Relaxed structures from a DFT study of HiPr-amd adsorbed on Al/Co-terminated CoAl(110)

They can include metastable forms and reference structures, such as a clean host or a free molecule. Learned potentials proposed many of the starting structures, and made any amorphous part.

A slab (Al56C8Co56H18N2), relaxed in rev-vdW-DF2 with the first 56 atoms held:
140
Lattice="13.9062 0 0 -4.6354 11.472 0 0 0 25" pbc="T T F"
Al 0 0 6
Al 6.953 0 6
Co 4.635 0.819 6
Co 11.589 0.819 6
Al 2.318 1.639 6
Al 9.271 1.639 6
Co 0 2.458 6
Co 6.953 2.458 6
Al 4.635 3.278 6
Al 11.589 3.278 6
Co 2.318 4.097 6
Co 9.271 4.097 6
Al 0 4.917 6
Al 6.953 4.917 6
Co -2.318 5.736 6
Co 4.635 5.736 6
Al 2.318 6.555 6
Al 9.271 6.555 6
Co 0 7.375 6
Co 6.953 7.375 6
Al -2.318 8.194 6
Al 4.635 8.194 6
Co 2.318 9.014 6
Co 9.271 9.014 6
Al 0 9.833 6
Al 6.953 9.833 6
Co -2.318 10.653 6
Co 4.635 10.653 6
Al 3.477 0 8.007
Al 10.43 0 8.007
Co 1.159 0.819 8.007
Co 8.112 0.819 8.007
Al 5.794 1.639 8.007
Al 12.747 1.639 8.007
Co 3.477 2.458 8.007
Co 10.43 2.458 8.007
Al 1.159 3.278 8.007
Al 8.112 3.278 8.007
Co -1.159 4.097 8.007
Co 5.794 4.097 8.007
Al 3.477 4.917 8.007
Al 10.43 4.917 8.007
Co 1.159 5.736 8.007
Co 8.112 5.736 8.007
Al -1.159 6.555 8.007
Al 5.794 6.555 8.007
Co 3.477 7.375 8.007
Co 10.43 7.375 8.007
Al 1.159 8.194 8.007
Al 8.112 8.194 8.007
Co -1.159 9.014 8.007
Co 5.794 9.014 8.007
Al -3.477 9.833 8.007
Al 3.477 9.833 8.007
Co 1.159 10.653 8.007
Co 8.112 10.653 8.007
Co 4.638 0.821 9.99
Co 11.582 0.83 9.981
Al 2.323 1.641 10.008
Al 9.271 1.639 10.023
Co -0.013 2.486 10.017
Co 6.956 2.452 9.991
Al 4.634 3.278 10.016
Co 2.31 4.098 9.995
Co 9.296 4.091 10.018
Al 6.954 4.915 10.007
Co 4.635 5.731 9.994
Co 11.579 5.712 10.035
Al 2.322 6.551 10.009
Al 9.265 6.559 10.018
Co 0.013 7.373 9.973
Co 6.948 7.371 9.993
Al -2.316 8.202 9.997
Al 4.634 8.187 10.014
Co 2.32 9.011 9.984
Co 9.27 9.014 9.991
Al 0.005 9.837 10.008
Al 6.955 9.823 10.007
Co 4.629 10.648 9.984
Co -2.31 10.656 9.989
Al -4.625 11.462 10.007
Al 2.315 11.469 10.015
Al 11.583 3.285 10.08
Al -0.012 4.91 10.052
Co 1.196 0.816 11.928
Co 8.107 0.805 11.941
Co 3.477 2.447 11.94
Co 5.799 4.096 11.938
Co 1.185 5.742 11.945
Co 8.097 5.732 11.933
Co 3.474 7.361 11.937
Co 10.445 7.405 11.921
Co -1.149 9.021 11.924
Co 5.795 8.992 11.938
Co 8.116 10.63 11.933
Co 1.157 10.65 11.938
Al 12.814 1.555 12.007
Co 10.424 2.408 12.048
Al -1.136 6.585 11.984
Al 5.809 11.413 12.031
Al 5.787 1.639 12.114
Al 1.179 3.28 12.111
Al 8.103 3.298 12.054
Al 3.493 4.903 12.135
Al 5.79 6.546 12.14
Al 1.17 8.21 12.105
Al 8.112 8.184 12.122
Al -3.468 9.847 12.125
Al 3.474 9.812 12.113
Al -1.145 11.464 12.141
Co -1.239 4.002 12.224
Al 10.382 4.977 12.259
N 11.636 4.655 13.847
H 8.363 1.238 13.999
C 11.979 3.312 14.037
N 10.805 2.398 14.052
H 11.173 1.458 14.256
H 10.701 7.266 14.317
H -0.682 7.247 14.454
H 9.166 3.537 14.716
H 0.175 5.7 14.666
H -0.559 1.865 14.872
H 0.051 3.523 14.901
C 8.757 1.43 15.022
C -0.851 2.915 15.036
C -1.997 5.587 15.014
C -0.654 6.317 15.044
C 9.695 2.63 15.058
H 9.781 6.047 15.238
C 10.75 6.564 15.174
H 9.27 0.514 15.36
H 7.889 1.606 15.673
H 11.904 4.928 15.892
H -1.187 3.005 16.082
H -0.428 6.607 16.083
H 10.895 7.166 16.085
C 10.158 2.823 16.504
H 10.739 3.739 16.656
H 10.748 1.962 16.853
H 9.267 2.895 17.145

A slab (Al56C8Co56H18N2), relaxed in rev-vdW-DF2 with the first 56 atoms held:
140
Lattice="13.9062 0 0 -4.6354 11.472 0 0 0 25" pbc="T T F"
Al 0 0 6
Al 6.953 0 6
Co 4.635 0.819 6
Co 11.589 0.819 6
Al 2.318 1.639 6
Al 9.271 1.639 6
Co 0 2.458 6
Co 6.953 2.458 6
Al 4.635 3.278 6
Al 11.589 3.278 6
Co 2.318 4.097 6
Co 9.271 4.097 6
Al 0 4.917 6
Al 6.953 4.917 6
Co -2.318 5.736 6
Co 4.635 5.736 6
Al 2.318 6.555 6
Al 9.271 6.555 6
Co 0 7.375 6
Co 6.953 7.375 6
Al -2.318 8.194 6
Al 4.635 8.194 6
Co 2.318 9.014 6
Co 9.271 9.014 6
Al 0 9.833 6
Al 6.953 9.833 6
Co -2.318 10.653 6
Co 4.635 10.653 6
Al 3.477 0 8.007
Al 10.43 0 8.007
Co 1.159 0.819 8.007
Co 8.112 0.819 8.007
Al 5.794 1.639 8.007
Al 12.747 1.639 8.007
Co 3.477 2.458 8.007
Co 10.43 2.458 8.007
Al 1.159 3.278 8.007
Al 8.112 3.278 8.007
Co -1.159 4.097 8.007
Co 5.794 4.097 8.007
Al 3.477 4.917 8.007
Al 10.43 4.917 8.007
Co 1.159 5.736 8.007
Co 8.112 5.736 8.007
Al -1.159 6.555 8.007
Al 5.794 6.555 8.007
Co 3.477 7.375 8.007
Co 10.43 7.375 8.007
Al 1.159 8.194 8.007
Al 8.112 8.194 8.007
Co -1.159 9.014 8.007
Co 5.794 9.014 8.007
Al -3.477 9.833 8.007
Al 3.477 9.833 8.007
Co 1.159 10.653 8.007
Co 8.112 10.653 8.007
Al 6.956 0.004 10.011
Al 13.896 0.012 10.007
Co 4.64 0.826 9.981
Co 11.581 0.817 9.992
Al 2.317 1.648 10.008
Al 9.265 1.634 10.012
Co 0.003 2.456 9.989
Co 6.952 2.462 9.988
Al 4.637 3.285 10.015
Al 11.588 3.269 9.992
Co 2.322 4.1 9.993
Co 9.255 4.096 9.969
Al 0.006 4.914 10.014
Al 6.948 4.92 10.011
Co 4.636 5.741 9.993
Co -2.312 5.762 10.033
Al 2.317 6.557 10.008
Al 9.28 6.561 10.05
Co -0.022 7.384 10.021
Co 6.96 7.372 9.995
Al 4.637 8.195 10.015
Co 2.318 9.018 9.989
Co 9.282 8.986 10.013
Al 0.003 9.835 10.028
Al 6.947 9.831 10.008
Co -2.307 10.644 9.983
Co 4.632 10.65 9.993
Al -2.308 8.191 10.081
Co 1.164 0.837 11.934
Co 8.105 0.817 11.94
Co 3.472 2.479 11.938
Co 10.428 2.451 11.925
Co -1.17 4.066 11.906
Co 5.797 4.11 11.939
Co 1.165 5.738 11.933
Co 8.088 5.724 11.949
Co 3.472 7.379 11.934
Co 5.793 9.024 11.939
Co 1.177 10.68 11.935
Co 8.072 10.66 11.928
Al 3.479 0.051 12.042
Al 10.401 4.879 11.971
Al -3.549 9.913 11.99
Al 10.412 0.008 12.142
Al 12.747 1.629 12.134
Al 5.795 1.661 12.122
Al 1.152 3.289 12.135
Al 8.107 3.261 12.121
Al 3.477 4.926 12.136
Al 5.779 6.567 12.134
Al 1.168 8.192 12.066
Al 8.089 8.193 12.108
Co -1.14 9.046 12.066
Al 3.48 9.833 12.129
Co 10.492 7.466 12.2
Al -1.119 6.497 12.251
N -2.421 6.784 13.815
N -1.667 9.06 14.048
H 11.404 4.752 14.123
C -2.799 8.097 14.06
H -2.119 9.985 14.094
H 8.99 5.707 14.454
H 1.239 8.755 14.599
C 11.165 5.646 14.744
H 0.308 7.24 14.755
H 0.149 10.963 14.815
H 9.12 7.933 14.93
H 9.824 9.551 14.988
C 10.055 8.479 15.087
C 9.729 5.474 15.241
C 0.476 8.23 15.197
C -0.787 9.065 15.298
H 9.586 4.418 15.516
H -0.71 5.544 15.533
C -0.447 10.515 15.628
H -1.35 11.129 15.778
C -1.743 5.613 15.901
H 9.511 6.085 16.127
H 10.397 8.3 16.122
H -1.418 8.657 16.105
H 0.897 8.085 16.205
H 11.963 4.726 16.52
H -1.836 6.5 16.547
H 0.153 10.559 16.548

A slab (Al56C8Co56H18N2), relaxed in rev-vdW-DF2 with the first 56 atoms held:
140
Lattice="13.9062 0 0 -4.6354 11.472 0 0 0 25" pbc="T T F"
Al 0 0 6
Al 6.953 0 6
Co 4.635 0.819 6
Co 11.589 0.819 6
Al 2.318 1.639 6
Al 9.271 1.639 6
Co 0 2.458 6
Co 6.953 2.458 6
Al 4.635 3.278 6
Al 11.589 3.278 6
Co 2.318 4.097 6
Co 9.271 4.097 6
Al 0 4.917 6
Al 6.953 4.917 6
Co -2.318 5.736 6
Co 4.635 5.736 6
Al 2.318 6.555 6
Al 9.271 6.555 6
Co 0 7.375 6
Co 6.953 7.375 6
Al -2.318 8.194 6
Al 4.635 8.194 6
Co 2.318 9.014 6
Co 9.271 9.014 6
Al 0 9.833 6
Al 6.953 9.833 6
Co -2.318 10.653 6
Co 4.635 10.653 6
Al 3.477 0 8.007
Al 10.43 0 8.007
Co 1.159 0.819 8.007
Co 8.112 0.819 8.007
Al 5.794 1.639 8.007
Al 12.747 1.639 8.007
Co 3.477 2.458 8.007
Co 10.43 2.458 8.007
Al 1.159 3.278 8.007
Al 8.112 3.278 8.007
Co -1.159 4.097 8.007
Co 5.794 4.097 8.007
Al 3.477 4.917 8.007
Al 10.43 4.917 8.007
Co 1.159 5.736 8.007
Co 8.112 5.736 8.007
Al -1.159 6.555 8.007
Al 5.794 6.555 8.007
Co 3.477 7.375 8.007
Co 10.43 7.375 8.007
Al 1.159 8.194 8.007
Al 8.112 8.194 8.007
Co -1.159 9.014 8.007
Co 5.794 9.014 8.007
Al -3.477 9.833 8.007
Al 3.477 9.833 8.007
Co 1.159 10.653 8.007
Co 8.112 10.653 8.007
Al 0 0.002 10.024
Co 4.638 0.816 9.995
Co 11.576 0.809 10.014
Al 2.324 1.64 10.01
Al 9.266 1.641 10.014
Co 0.011 2.464 9.979
Co 6.949 2.454 9.989
Al 4.634 3.272 10.012
Al 11.591 3.283 9.998
Co 2.319 4.098 9.992
Co 9.27 4.098 9.985
Al 0.003 4.921 10.013
Al 6.949 4.912 9.998
Co -2.312 5.738 9.99
Co 4.629 5.73 9.986
Al 2.314 6.554 10.01
Al 9.274 6.556 10.019
Co 0.001 7.377 9.994
Co 6.957 7.383 10.014
Al -2.319 8.2 10.006
Al 4.627 8.183 10.006
Co 2.319 9.011 9.995
Co 9.252 9.025 10.031
Al 0.001 9.833 10.017
Al 6.955 9.83 10.049
Co 4.657 10.643 10.019
Co -2.316 10.658 9.995
Al 2.321 11.467 10.007
Co 1.182 0.842 11.936
Co 8.098 0.803 11.93
Co 3.48 2.454 11.938
Co 10.447 2.482 11.913
Co -1.159 4.105 11.932
Co 5.797 4.085 11.927
Co 1.165 5.74 11.936
Co 8.101 5.692 11.919
Co 3.464 7.365 11.933
Co 10.46 7.379 11.928
Co -1.162 9.007 11.938
Co 1.169 10.654 11.938
Al 12.772 1.667 12.032
Co 5.836 8.977 12.015
Co 8.093 10.628 12.004
Al 5.793 1.636 12.137
Al 1.164 3.292 12.128
Al 8.117 3.25 12.112
Al 3.482 4.907 12.128
Al 10.432 4.925 12.112
Al 5.777 6.538 12.067
Al -1.147 6.553 12.135
Al 1.156 8.2 12.132
Al -3.472 9.846 12.099
Al 3.487 9.822 12.101
Al -1.146 11.465 12.131
Al 10.391 0.053 12.216
Al 8.138 8.103 12.284
N 6.89 10.82 13.658
C 6.479 9.431 13.897
N 7.761 8.618 14.23
H 12.251 1.181 14.254
H 7.68 5.799 14.411
H 8.479 9.344 14.361
C 11.899 0.274 14.789
H 9.87 7.06 14.817
H 4.577 9.938 14.776
H 4.986 8.225 14.927
H 9.853 1.011 14.996
H 6.132 6.448 15.007
C 5.403 9.238 14.962
H 9.319 11.059 15.054
C 7.205 6.366 15.234
C 7.885 7.713 15.421
C 10.713 0.754 15.634
C 9.378 7.525 15.689
C 8.43 11.295 15.664
H 9.883 8.482 15.895
H 5.779 9.428 15.984
H 11.014 1.668 16.171
H 7.309 5.771 16.154
H 13.347 0.646 16.339
H 7.432 8.226 16.288
H 8.172 10.433 16.298
H 10.391 0.019 16.383
H 9.525 6.867 16.557

A slab (Al56C8Co56H18N2), relaxed in rev-vdW-DF2 with the first 56 atoms held:
140
Lattice="13.9062 0 0 -4.6354 11.472 0 0 0 25" pbc="T T F"
Al 0 0 6
Al 6.953 0 6
Co 4.635 0.819 6
Co 11.589 0.819 6
Al 2.318 1.639 6
Al 9.271 1.639 6
Co 0 2.458 6
Co 6.953 2.458 6
Al 4.635 3.278 6
Al 11.589 3.278 6
Co 2.318 4.097 6
Co 9.271 4.097 6
Al 0 4.917 6
Al 6.953 4.917 6
Co -2.318 5.736 6
Co 4.635 5.736 6
Al 2.318 6.555 6
Al 9.271 6.555 6
Co 0 7.375 6
Co 6.953 7.375 6
Al -2.318 8.194 6
Al 4.635 8.194 6
Co 2.318 9.014 6
Co 9.271 9.014 6
Al 0 9.833 6
Al 6.953 9.833 6
Co -2.318 10.653 6
Co 4.635 10.653 6
Al 3.477 0 8.007
Al 10.43 0 8.007
Co 1.159 0.819 8.007
Co 8.112 0.819 8.007
Al 5.794 1.639 8.007
Al 12.747 1.639 8.007
Co 3.477 2.458 8.007
Co 10.43 2.458 8.007
Al 1.159 3.278 8.007
Al 8.112 3.278 8.007
Co -1.159 4.097 8.007
Co 5.794 4.097 8.007
Al 3.477 4.917 8.007
Al 10.43 4.917 8.007
Co 1.159 5.736 8.007
Co 8.112 5.736 8.007
Al -1.159 6.555 8.007
Al 5.794 6.555 8.007
Co 3.477 7.375 8.007
Co 10.43 7.375 8.007
Al 1.159 8.194 8.007
Al 8.112 8.194 8.007
Co -1.159 9.014 8.007
Co 5.794 9.014 8.007
Al -3.477 9.833 8.007
Al 3.477 9.833 8.007
Co 1.159 10.653 8.007
Co 8.112 10.653 8.007
Al -0.001 -0.001 10.027
Al 6.945 0.001 9.991
Co 4.633 0.819 9.989
Co 11.589 0.795 10.016
Al 2.321 1.641 10.017
Al 9.27 1.646 10.014
Co 0.004 2.454 9.994
Co 6.947 2.461 9.987
Al 4.635 3.28 10.015
Al 11.588 3.278 10.008
Co 2.32 4.097 9.991
Co 9.27 4.095 9.992
Al 0.003 4.917 10.017
Al 6.95 4.912 10.009
Co -2.311 5.732 9.996
Co 4.635 5.744 9.994
Al 9.28 6.541 10.008
Al 2.32 6.551 10.011
Co 0.006 7.375 9.993
Co 6.933 7.396 10.015
Al -2.309 8.187 10.008
Al 4.647 8.2 10.05
Co 2.313 9.001 9.969
Co 9.265 9.022 9.98
Al -0.002 9.831 10.009
Co -2.316 10.658 9.984
Co 4.662 10.651 10.032
Al 6.952 9.841 10.077
Co 1.17 0.824 11.946
Co 8.078 0.815 11.901
Co 3.482 2.458 11.94
Co 10.434 2.474 11.935
Co -1.16 4.097 11.939
Co 5.801 4.093 11.941
Co 1.17 5.74 11.939
Co 8.106 5.696 11.93
Co 3.46 7.355 11.949
Co 10.452 7.362 11.933
Co -1.145 9.006 11.937
Co 1.158 10.652 11.924
Al 8.169 8.101 12.001
Al -3.43 9.801 12.033
Al 3.439 9.807 11.969
Al 5.787 1.642 12.129
Al 12.729 1.655 12.063
Al 1.163 3.292 12.114
Al 8.113 3.256 12.134
Al 3.482 4.902 12.136
Al 10.43 4.916 12.143
Al -1.147 6.548 12.137
Al 5.786 6.538 12.106
Al 1.151 8.194 12.13
Co 8.159 10.635 12.055
Al -1.143 11.47 12.117
Al 10.405 0.075 12.229
Co 5.909 9.061 12.206
N 5.614 10.258 13.803
H 0.57 0.768 13.997
H 3.645 10.819 14.003
C 6.721 9.464 14.07
N 8.005 10.219 14.066
H 8.746 9.521 14.231
H 3.746 8.334 14.629
C 4.421 10.412 14.699
H 5.877 7.611 14.816
H 12.116 0.6 14.914
H 7.637 7.715 14.921
C 0.363 0.357 15.009
C 6.706 8.292 15.038
C 8.218 11.28 15.127
H 9.672 0.969 15.203
H -3.523 11.046 15.214
C 3.821 9.169 15.346
C 9.273 0.073 15.703
H 0.512 1.176 15.727
H 2.797 9.412 15.669
H 8.302 0.34 16.147
H 6.635 8.601 16.092
H 4.382 8.836 16.23
H 5.309 11.257 16.522
C 8.044 10.758 16.557
H 8.748 9.935 16.759
H 7.031 10.41 16.773
H 12.906 0.1 17.261
